Relaxed structures: ZnTe/Zn0.125Mg0.875S0.375Te0.625 on GaSb(001)

Each layer is strained to the substrate's lattice, and an alloy is one quasirandom cell.

Bulk Zn0.125Mg0.875S0.375Te0.625, strained in its (001) plane (14 Mg, 6 S, 10 Te and 2 Zn atoms), relaxed in r2SCAN+rVV10:
32
Lattice="8.6394 0 0 0 8.6394 0 0 0 12.1362" pbc="T T T"
Mg 0 4.543 0.454
Zn 4.274 4.523 0.529
Mg 0.226 8.468 0.688
Zn 4.165 8.491 0.665
Te 6.407 4.346 2.067
Te 2.189 4.371 2.124
S 2.25 8.591 2.098
Te 6.422 8.575 2.078
Mg 2.187 1.959 3.576
Mg 2.189 6.682 3.638
Mg 6.45 2.136 3.759
Mg 6.449 6.453 3.819
Te 0.056 2.075 5.388
Te 4.254 2.103 5.431
Te 0.058 6.528 5.376
Te 4.253 6.533 5.422
Mg 0.221 4.324 7
Mg 4.138 4.34 7.038
Mg 4.317 8.607 7.205
Mg 8.638 8.584 7.211
S 2.171 4.386 8.505
Te 6.492 4.408 8.489
S 6.463 8.542 8.477
S 2.169 8.565 8.466
Mg 2.183 2.138 9.593
Mg 6.449 1.963 9.772
Mg 2.183 6.507 9.893
Mg 6.448 6.679 10.117
S 0.064 6.582 11.239
Te 0.057 2.107 11.293
Te 4.25 2.127 11.393
S 4.241 6.552 11.374

A superlattice of the two layers (20 Mg, 7 S, 41 Te and 28 Zn atoms), relaxed in r2SCAN:
96
Lattice="8.6394 0 0 0 8.6394 0 0 0 36.4336" pbc="T T T"
Zn 0.023 0.025 0.837
Zn 0.036 4.29 0.785
Zn 4.291 4.287 0.841
Zn 4.341 0.027 0.89
Te 6.495 4.3 2.298
Te 2.165 0.014 2.368
Te 6.511 0.008 2.355
Te 2.149 4.3 2.358
Zn 2.157 6.476 3.846
Zn 6.484 6.459 3.826
Zn 2.156 2.158 3.886
Zn 6.484 2.167 3.85
Te 4.324 6.471 5.341
Te 8.634 6.471 5.347
Te 4.327 2.159 5.366
Te 8.63 2.159 5.374
Zn 4.308 4.324 6.864
Zn 8.626 4.325 6.864
Zn 4.309 8.626 6.859
Zn 8.622 8.625 6.859
Te 2.146 4.323 8.369
Te 6.47 4.323 8.369
Te 2.145 8.637 8.368
Te 6.469 8.636 8.369
Zn 2.145 2.162 9.875
Zn 6.478 2.161 9.87
Zn 2.146 6.479 9.879
Zn 6.477 6.48 9.873
Te 4.314 2.178 11.371
Te 8.625 2.175 11.4
Te 4.314 6.488 11.371
Te 8.625 6.488 11.397
Zn 4.297 0.016 12.863
Zn 8.614 0.013 12.908
Zn 4.323 4.338 12.882
Zn 8.609 4.339 12.923
Te 6.435 0.01 14.393
Te 2.165 4.329 14.386
Te 6.445 4.341 14.448
Te 2.16 8.637 14.38
Zn 6.426 2.147 15.925
Zn 2.163 2.163 15.872
Zn 2.167 6.482 15.895
Zn 6.425 6.53 15.95
Te 0 2.12 17.346
Te 0.001 6.528 17.377
Te 4.27 2.136 17.461
Te 4.271 6.507 17.499
Zn 4.286 4.3 18.956
Mg 8.633 4.31 18.961
Mg 0.179 0.021 19.111
Zn 4.18 0.023 19.058
S 2.24 0.027 20.477
Te 6.407 0.027 20.514
Te 6.394 4.281 20.537
Te 2.212 4.285 20.566
Mg 2.205 6.691 21.939
Mg 2.205 1.932 22.05
Mg 6.461 6.478 22.166
Mg 6.458 2.146 22.276
Te 0.082 6.542 23.695
Te 4.253 6.537 23.747
Te 0.08 2.087 23.842
Te 4.253 2.09 23.897
Mg 0.205 4.379 25.37
Mg 4.123 4.379 25.395
Mg 0.008 8.557 25.572
Mg 4.327 8.555 25.585
S 2.164 4.405 26.849
Te 6.483 4.428 26.834
S 2.175 8.536 26.813
S 6.479 8.527 26.824
Mg 2.187 2.138 27.873
Mg 6.463 1.97 28.078
Mg 2.189 6.496 28.234
Mg 6.46 6.68 28.458
S 0.076 6.56 29.545
Te 0.076 2.074 29.584
Te 4.252 2.119 29.67
S 4.25 6.555 29.665
Mg 0.021 4.506 30.852
Zn 4.287 4.517 30.919
Mg 0.242 8.435 31.109
Zn 4.167 8.488 31.083
Te 6.424 4.377 32.443
Te 2.209 4.378 32.51
S 2.26 8.562 32.523
Te 6.435 8.571 32.462
Mg 2.216 1.971 33.917
Mg 6.464 2.155 34.074
Mg 2.225 6.65 34.06
Mg 6.466 6.471 34.207
Te 0.06 2.134 35.679
Te 4.291 2.134 35.747
Te 0.063 6.499 35.772
Te 4.297 6.496 35.847
